Relaxed structures: amorphous Zr50Hf25Y25 oxide

A learned potential made each cell by melting and quenching, and DFT then relaxed it at 0 K.

A cell of the glass, with its volume free (Hf9O64Y8Zr17), relaxed in r2SCAN+rVV10:
98
Lattice="10.7162 0 0 0 10.7162 0 0 0 10.7162" pbc="T T T"
O 0.09 8.965 0.022
O 9.973 1.414 0.474
Y 5.812 3.294 0.532
O 8.284 8.5 0.563
Zr 1.509 5.383 0.691
O 8.064 5.98 0.73
Zr 6.191 9.938 0.802
O 3.474 5.726 1.246
Zr 9.815 7.222 1.165
Y 2.003 9.273 1.251
O 3.673 2.682 1.387
O 5.979 1.227 1.603
Y 1.148 2.165 1.558
O 7.936 3.453 1.552
O 4.269 9.885 1.729
O 8.135 10.647 1.671
O 1.036 7.133 1.845
O 10.081 5.102 1.967
O 1.67 4.106 2.456
O 6.48 8.775 2.526
O 2.11 0.556 2.639
Hf 8.264 1.753 2.591
O 5.701 4.246 2.563
Zr 4.144 1.09 2.666
Hf 3.668 4.435 2.714
Hf 8.013 5.282 2.739
O 10.591 9.386 2.663
O 10.198 2.249 3.062
O 9.069 7.166 3.104
O 2.72 8.47 3.191
Zr 8.457 9.137 3.3
Zr 4.704 8.764 3.56
Zr 0.919 7.799 3.949
O 6.892 2.267 4.034
O 8.693 0.331 4.092
O 3.919 2.599 4.108
Zr 0.226 4.215 4.131
O 6.698 6.042 4.07
Y 0.318 0.51 4.292
O 4.909 10.601 4.297
O 8.874 4.356 4.379
O 1.422 5.915 4.433
O 4.116 5.199 4.524
Zr 5.787 3.853 4.745
O 1.216 2.641 4.931
O 7.354 8.856 5.065
O 10.259 8.932 5.133
O 4.653 7.698 5.261
Y 6.843 0.524 5.408
O 2.122 0.386 5.506
O 2.121 8.092 5.615
Zr 6.458 6.916 5.931
Hf 2.967 2.284 6.022
Hf 3.128 6.284 5.986
O 0.014 4.688 6.23
O 6.701 4.884 6.268
O 8.546 6.69 6.266
O 4.956 2.958 6.42
O 2.643 4.304 6.546
Zr 8.808 4.603 6.693
Zr 8.925 8.731 6.684
O 8.55 10.694 6.741
Hf 2.542 9.642 6.801
O 7.756 2.755 6.914
O 4.736 5.972 7.341
O 6.181 0.496 7.49
O 3.642 0.578 7.498
O 6.804 8.259 7.622
O 1.68 6.55 7.657
O 3.9 8.583 7.895
Zr 1.276 4.514 7.974
O 1.011 9.546 7.951
O 1.889 2.396 8.067
Zr 6.031 4.114 8.139
Hf 7.862 1.266 8.27
O 10.096 3.46 8.409
O 8.019 5.17 8.529
Hf 5.48 9.616 8.485
O 9.385 8.163 8.595
O 9.704 0.554 8.853
Zr 0.728 7.861 9.011
Zr 3.512 1.435 9.29
Hf 0.338 1.884 9.345
O 4.684 2.989 9.27
Y 4.011 6.647 9.454
O 7.317 2.801 9.586
O 2.449 5.042 9.601
Y 7.461 7.095 9.585
O 7.345 10.469 9.748
O 5.778 5.31 9.81
O 4.743 0.065 10.029
O 5.651 8.31 10.141
O 10.597 6.177 10.171
O 2.343 7.847 10.259
O 1.852 0.932 10.409
Y 9.087 4.205 10.441
O 0.633 3.546 10.614
Zr 9.253 10.247 10.623

A cell of the glass, with its volume free (Hf8O67Y10Zr18), relaxed in r2SCAN+rVV10:
103
Lattice="10.8794 0 0 0 10.8794 0 0 0 10.8794" pbc="T T T"
Zr 5.277 9.521 0.024
O 0.911 3.331 0.125
O 8.204 3.551 0.087
Hf 8.224 7.291 0.066
O 9.663 5.72 0.164
Y 10.777 1.35 0.279
Zr 0.784 5.354 0.512
Zr 0.162 8.908 0.731
Zr 6.978 2.106 0.859
O 5.147 7.074 0.851
O 7.231 9.006 0.867
Hf 3.529 2.893 1.178
Zr 3.191 7.802 1.423
O 7.544 6.119 1.581
O 9.675 7.875 1.725
Zr 8.841 4.532 1.825
O 4.754 4.606 1.868
O 1.837 9.238 1.908
O 1.716 1.493 2.001
O 4.785 9.501 1.993
O 1.867 6.392 2.06
O 10.506 10.615 2.052
O 4.817 1.889 2.206
O 9.741 2.396 2.294
O 10.822 4.706 2.314
O 7.141 3.547 2.39
O 7.415 0.768 2.488
O 2.458 3.937 2.56
Zr 5.854 6.124 2.616
Hf 6.722 9.728 2.687
Zr 0.741 2.969 3.121
O 3.995 7.025 3.219
Zr 1.593 10.716 3.375
Zr 9.257 0.686 3.451
O 6.475 7.895 3.586
Y 5.528 3.202 3.818
Zr 2.429 5.645 3.921
O 8.902 5.705 3.946
Y 9.872 7.754 3.947
O 8.448 9.601 3.891
O 3.176 9.706 4.276
O 0.118 1.364 4.43
O 0.44 9.491 4.501
O 2.763 1.398 4.616
O 5.977 5.469 4.638
O 5.857 10.212 4.595
O 1.225 4.045 4.827
O 0.899 6.715 4.81
Zr 4.801 8.266 4.752
O 7.626 3.217 4.969
O 3.759 4.252 4.971
O 8.455 0.765 5.449
Zr 7.832 5.097 5.513
Hf 4.243 0.298 5.55
O 3.484 6.952 5.62
O 5.197 2.095 5.733
Zr 7.625 9.721 5.922
Y 1.841 8.513 5.968
Zr 2.718 2.883 6.065
O 9.047 8.177 6.176
O 4.005 9.425 6.44
O 6.09 8.063 6.459
Hf 7.158 2.084 6.626
Y 0.352 5.245 6.605
Y 4.672 5.331 6.731
Y 10.472 1.196 6.853
O 9.136 5.331 7.046
O 6.386 0.097 7.069
O 0.993 3.061 7.107
O 3.065 0.977 7.216
O 6.638 4.295 7.196
O 2.458 5.264 7.363
O 0.651 10.038 7.384
O 0.599 7.284 7.547
O 8.936 2.478 7.569
O 8.929 10.328 7.606
Hf 10.057 8.659 7.874
O 3.775 3.294 7.989
Hf 4.809 8.595 8.08
O 2.635 8.586 8.21
O 4.435 6.627 8.573
O 6.672 2.107 8.685
Y 8.288 4.284 8.844
Zr 2.115 10.654 8.812
O 0.731 1.498 8.945
Zr 2.237 6.646 8.881
Zr 4.715 1.735 9.063
Hf 1.777 3.365 9.07
O 0.609 5.066 9.108
O 4.248 10.516 9.067
Y 7.617 0.031 9.235
O 6.426 8.944 9.264
O 7.214 6.07 9.708
O 9.53 8.483 9.826
O 3.001 1.879 10.216
O 2.875 5.051 10.345
O 0.836 10.3 10.326
Y 5.177 5.37 10.391
O 3.595 8.543 10.46
O 5.908 0.579 10.716
O 5.225 3.126 10.663
O 1.258 7.352 10.692
O 8.626 0.996 10.821

A cell of the glass, with its volume free (Hf9O64Y8Zr17), relaxed in r2SCAN+rVV10:
98
Lattice="10.749 0 0 0 10.749 0 0 0 10.749" pbc="T T T"
Hf 10.25 4.492 0.051
O 1.36 8.71 0.28
Y 7.777 0.764 0.562
O 2.917 5.372 0.707
O 9.106 8.288 0.701
O 6.408 2.505 0.801
O 0.41 6.201 0.879
O 6.468 5.123 0.978
Hf 7.794 6.751 1.047
Hf 3.069 9.527 1.016
O 9.919 10.631 1.211
O 3.635 2.34 1.383
O 0.51 3.514 1.56
Y 4.601 6.231 1.73
O 8.982 5.079 1.769
O 6.182 7.705 1.909
O 4.629 10.605 1.951
Zr 2.412 3.945 2.147
Zr 7.307 3.655 2.268
O 1.998 10.621 2.289
O 8.66 2.128 2.386
Y 0.128 1.561 2.647
O 3.525 8.187 2.668
Zr 9.399 9.278 2.683
O 7.424 10.192 2.749
Zr 10.521 6.163 2.87
O 8.568 7.371 2.99
Hf 5.652 9.199 3.075
O 0.384 8.182 3.203
Zr 3.53 1.114 3.276
O 2.02 2.448 3.433
O 6.179 2.457 3.422
O 4.048 4.722 3.409
O 1.502 5.386 3.439
O 6.848 5.062 3.859
Zr 2.114 9.031 4.039
O 9.852 10.62 4.102
Y 8.002 1.189 4.264
O 4.193 10.021 4.439
O 9.565 5.531 4.525
O 1.734 0.156 4.653
O 10.153 2.263 4.721
O 6.215 8.102 4.715
O 4.19 2.119 4.943
Zr 5.544 3.805 4.923
Zr 7.803 6.694 4.866
Y 2.694 5.553 5.262
O 2.035 7.705 5.533
O 7.472 2.905 5.592
O 8.909 8.242 5.718
Hf 0.306 0.796 5.912
O 7.104 10.699 6.007
Y 9.521 3.926 6.092
O 4.83 5.476 6.061
Y 5.257 9.396 6.317
O 2.918 3.828 6.633
O 0.7 5.225 6.597
O 8.306 5.904 6.725
O 10.71 9.732 6.76
Zr 3.641 1.838 6.889
Y 0.136 7.393 6.851
O 9.09 0.969 7
O 5.449 3.106 6.994
O 2.181 0.461 7.066
Zr 8.642 9.667 7.127
O 0.368 2.503 7.226
Hf 6.975 1.742 7.256
O 5.118 0.607 7.445
O 6.778 8.592 7.818
Hf 4.52 4.638 8.021
O 3.982 8.919 8.046
O 8.421 3.205 8.083
Hf 1.49 4.077 8.159
O 6.326 5.369 8.512
Zr 7.764 6.78 8.485
O 9.373 8.151 8.524
O 1.259 8.161 8.638
Hf 2.225 9.933 8.56
O 2.907 5.638 8.657
O 3.237 2.646 8.766
Zr 9.911 1.785 8.904
O 6.589 1.876 9.221
O 0.453 5.541 9.245
O 0.592 0.188 9.346
O 8.791 10.7 9.385
Zr 5.4 8.898 9.565
O 0.531 3.082 9.682
Zr 7.085 3.824 9.808
O 5.031 3.79 9.866
O 8.537 5.56 10.013
Zr 10.264 9.328 10.126
O 3.375 10.682 10.088
Zr 1.887 6.721 10.224
O 6.761 7.526 10.162
Zr 4.647 1.838 10.402
O 5.961 10.508 10.481
O 8.897 2.782 10.554
O 3.925 7.881 10.71

A cell of the glass, with its volume free (Hf9O64Y8Zr17), relaxed in r2SCAN+rVV10:
98
Lattice="10.808 0 0 0 10.808 0 0 0 10.808" pbc="T T T"
O 6.924 4.126 0.034
O 7.456 1.606 0.332
O 6.058 9.588 0.25
Hf 0.49 3.283 0.351
O 0.971 7.731 0.506
Zr 5.188 5.386 0.611
O 3.455 6.524 0.928
Zr 10.151 6.686 1.147
O 1.973 2.201 1.19
O 2.627 10.196 1.164
O 6.168 7.13 1.316
Zr 8.162 3.332 1.495
O 9.25 10.485 1.622
Zr 4.855 10.661 1.577
O 0.506 4.904 1.669
O 8.556 7.917 1.723
Y 0.58 0.144 2.014
O 9.984 2.568 1.959
O 8.726 5.3 2.064
Y 2.644 8.115 2.321
O 5.911 4.864 2.411
O 6.66 10.668 2.634
O 4.765 1.601 2.679
Zr 7.206 6.393 2.93
O 0.456 7.131 2.99
O 4.345 9.368 2.992
Y 2.907 2.579 3.152
Zr 8.335 9.589 3.205
O 7.657 2.773 3.384
O 1.048 1.478 3.636
Hf 0.721 5.204 3.686
O 1.636 9.453 3.764
Hf 6.361 1.376 3.959
O 2.583 4.56 3.997
O 6.693 8.23 4.034
O 10.167 10.107 3.998
O 3.782 7.146 4.185
O 9.015 7.749 4.225
Y 9.714 2.158 4.376
O 8.099 0.489 4.672
Zr 0.081 8.279 4.728
O 10.399 4.188 4.844
O 7.39 5.598 4.888
Hf 4.803 8.787 4.869
Zr 1.532 0.224 5.185
O 3.064 1.648 5.258
O 1.215 6.478 5.338
O 5.744 10.75 5.47
O 5.765 2.483 5.648
Hf 3.304 5.768 5.601
Zr 7.817 7.446 5.922
O 3.332 9.961 5.89
O 0.16 1.322 6.178
O 8.443 2.493 6.33
Zr 6.915 4.099 6.256
O 5.889 7.961 6.378
O 0.791 9.364 6.362
O 5.019 5.147 6.478
Hf 4.398 1.074 6.626
O 9.842 7.292 6.633
Zr 7.714 0.47 6.743
O 8.372 9.407 6.673
O 3.483 7.366 6.85
O 2.113 4.723 7.06
Zr 0.37 5.847 7.21
O 7.377 6.016 7.452
Zr 2.454 9.03 7.623
Y 10.253 2.421 7.877
O 9.783 4.622 7.902
O 4.154 2.542 8.044
Zr 5.352 6.756 7.976
O 6.111 0.558 8.095
O 6.975 3.579 8.233
Y 10.07 9.07 8.172
O 3.527 10.757 8.189
O 9.02 0.674 8.424
O 1.108 7.354 8.376
Zr 2.953 3.934 8.843
O 6.407 8.463 8.78
O 1.114 9.979 8.893
O 3.825 5.809 9.048
O 1.368 2.597 9.196
Zr 8.123 4.94 9.273
O 3.657 8.444 9.33
Hf 5.146 9.926 9.272
Y 5.819 2.424 9.734
O 6.346 6.207 9.781
O 1.429 5.01 10.005
O 8.792 9.304 9.979
Y 2.232 0.644 10.058
Hf 2.322 6.838 10.08
O 9.03 6.594 10.201
O 9.426 3.565 10.31
O 4.508 0.715 10.497
O 4.217 3.723 10.544
Hf 8.938 0.399 10.58
Zr 7.321 7.942 10.626
O 0.012 1.022 10.735

A cell of the glass, with its volume free (Hf8O67Y10Zr18), relaxed in r2SCAN+rVV10:
103
Lattice="10.9413 0 0 0 10.9413 0 0 0 10.9413" pbc="T T T"
O 8.181 5.962 0.244
O 3.458 10.494 0.248
O 0.688 9.994 0.326
O 0.03 2.075 0.412
O 6.322 9.697 0.454
Hf 4.132 6.712 0.749
O 2.232 7.704 0.703
O 7.615 3.471 0.8
O 0.727 4.838 0.771
Zr 3.824 1.419 0.93
O 5.159 4.789 0.936
O 10.442 7.186 0.922
Zr 8.852 1.848 1.162
O 2.874 3.288 1.205
Zr 9.898 9.194 1.238
O 6.08 7.084 1.324
Hf 7.131 5.249 1.713
Y 2.402 9.662 1.922
Zr 1.018 6.458 1.993
O 9.739 0.118 2.055
O 2.988 5.748 2.179
O 8.196 8.533 2.328
Zr 6.096 9.029 2.32
O 2.2 0.942 2.4
Y 0.839 3.037 2.359
O 4.06 8.176 2.436
O 4.859 2.246 2.483
O 7.514 1.273 2.614
O 4.774 10.645 2.627
Hf 4.172 4.138 2.728
O 0.624 8.517 2.681
O 9.746 2.876 3.105
O 6.104 4.307 3.345
O 0.625 5.105 3.499
O 8.119 5.964 3.461
Hf 5.902 0.964 3.717
O 2.623 3.246 3.996
O 6.004 7.472 3.998
Y 9.209 0.842 4.111
O 6.852 9.86 4.209
Zr 8.304 8.119 4.318
Zr 2.579 0.942 4.439
Hf 3.938 7.72 4.399
O 2.537 9.671 4.37
O 4.16 5.586 4.471
O 9.725 9.629 4.53
Y 9.677 4.905 4.699
Hf 0.599 8.707 4.671
O 0.521 0.869 4.772
Zr 6.322 5.632 4.856
O 2.033 7.066 4.903
O 10.2 7.195 4.971
O 4.435 1.288 5.172
Zr 2.146 4.907 5.176
O 7.212 1.169 5.32
O 7.645 4.248 5.783
O 0.511 3.979 5.903
O 4.583 8.829 5.934
O 7.743 7.032 6.01
O 9.584 1.904 6.546
O 2.331 0.584 6.556
O 0.812 9.325 6.611
Y 6.468 10.051 6.615
O 5.585 5.833 6.745
Zr 0.222 0.503 6.851
Zr 7.463 2.367 6.905
O 3.083 4.438 6.903
O 9.69 5.425 7.026
Zr 3.004 9.567 7.032
O 8.676 9.597 7.115
Y 9.904 7.748 7.291
Zr 10.447 3.58 7.629
Zr 7.545 5.543 7.616
O 5.74 3.005 7.684
Y 3.751 2.069 7.769
O 3.129 7.45 7.841
O 4.534 10.775 7.866
O 7.2 0.754 8.018
O 0.818 1.95 8.121
Hf 4.168 5.608 8.19
O 8.337 3.698 8.446
O 8.486 6.9 8.742
O 10.453 10.787 8.723
O 6.618 9.293 8.785
O 2.272 9.842 8.911
O 0.332 7.356 9.006
Hf 8.449 10.45 9.051
O 0.492 4.367 9.169
O 6.051 5.606 9.208
O 3.943 3.781 9.284
Zr 2.102 7.952 9.599
Zr 5.02 10.181 9.885
Y 6.195 3.392 9.964
O 2.985 5.894 10.031
Zr 0.816 0.669 10.095
O 2.522 1.821 10.055
Y 10.074 5.888 10.201
O 4.49 8.107 10.198
Zr 2.124 3.935 10.314
Y 7.026 7.659 10.27
O 8.471 1.022 10.386
O 5.239 1.358 10.4
O 8.869 9.046 10.466

A cell of the glass, with its volume free (Hf9O64Y8Zr17), relaxed in r2SCAN+rVV10:
98
Lattice="10.8708 0 0 0 10.8708 0 0 0 10.8708" pbc="T T T"
O 3.02 0.706 0.384
Zr 10.423 7.665 0.557
O 0.87 9.672 0.687
O 5.779 1.433 0.755
O 9.441 5.999 0.917
O 6.717 7.765 0.896
O 9.124 9.695 0.862
O 8.64 1.588 0.974
Hf 2.344 2.714 1.039
Hf 10.381 0.494 1.08
Zr 7.529 5.767 1.119
O 1.393 7.191 1.492
O 4.202 8.509 1.741
O 7.169 3.71 1.787
O 0.738 1.792 1.986
O 5.308 5.807 1.991
Zr 3.203 6.192 1.961
Y 4.262 10.849 2.003
O 2.625 4.341 2.253
Hf 7.079 1.512 2.387
O 10.074 8.096 2.648
O 6.552 10.352 2.643
O 3.169 1.823 2.757
Zr 1.222 8.686 2.915
Y 5.964 7.876 2.981
O 10.819 10.518 3.013
Hf 8.816 9.675 3.145
O 7.504 6.057 3.212
O 2.577 10.16 3.235
Hf 6.236 4.457 3.523
O 8.599 0.951 3.555
Hf 1.48 0.91 3.74
O 2.696 7.24 3.687
O 5.836 2.369 3.818
O 7.681 8.361 4.248
Y 3.271 3.39 4.349
O 4.554 5.204 4.255
O 1.125 2.779 4.649
O 0.821 8.567 4.974
O 9.328 9.909 5.085
O 3.33 1.131 5.198
Y 8.59 6.333 5.185
O 7.072 4.616 5.36
O 10.794 5.893 5.394
Zr 1.875 6.916 5.532
Y 9.369 1.25 5.618
O 0.668 0.368 5.651
O 2.365 4.928 5.806
Zr 5.387 1.385 5.91
O 5.877 10.129 5.883
O 9.404 3.445 6.04
Hf 0.47 4.071 6.094
O 4.637 3.196 6.235
Zr 7.679 9.22 6.229
O 7.295 1.831 6.433
Y 4.71 5.51 6.422
O 6.69 7.248 6.394
O 3.532 7.463 6.706
Hf 0.031 9.457 6.681
O 9.383 7.942 6.78
Zr 2.298 1.039 6.957
Zr 7.642 3.712 7.172
O 9.179 10.611 7.312
O 0.782 2.371 7.353
O 1.086 7.441 7.404
O 8.589 5.608 7.516
O 1.971 10.036 7.491
O 4.493 0.673 7.68
Y 4.702 9.228 7.65
O 6.148 4.977 7.912
O 0.24 4.745 8.076
Zr 10.269 6.638 8.244
O 7.023 8.969 8.226
O 3.444 5.144 8.35
Zr 7.141 6.84 8.436
Zr 2.502 6.854 8.929
O 5.149 7.285 8.912
O 10.836 9.28 8.892
O 2.473 1.233 9.009
O 8.814 3.164 8.99
O 5.802 2.822 9.173
Zr 0.01 2.931 9.157
O 7.357 0.671 9.433
Y 8.702 9.887 9.391
O 8.877 7.468 9.572
O 2.978 8.705 9.564
Zr 4.854 4.677 9.666
Zr 1.575 10.288 9.712
Hf 4.48 1.255 9.784
O 0.701 6.746 9.88
O 10.758 0.895 10.003
O 5.017 10.101 10.082
O 6.731 5.423 10.206
Zr 7.447 2.296 10.306
O 3.843 3.191 10.622
O 0.948 3.514 10.705
Zr 4.936 8.235 10.75
O 3.652 6.316 10.766
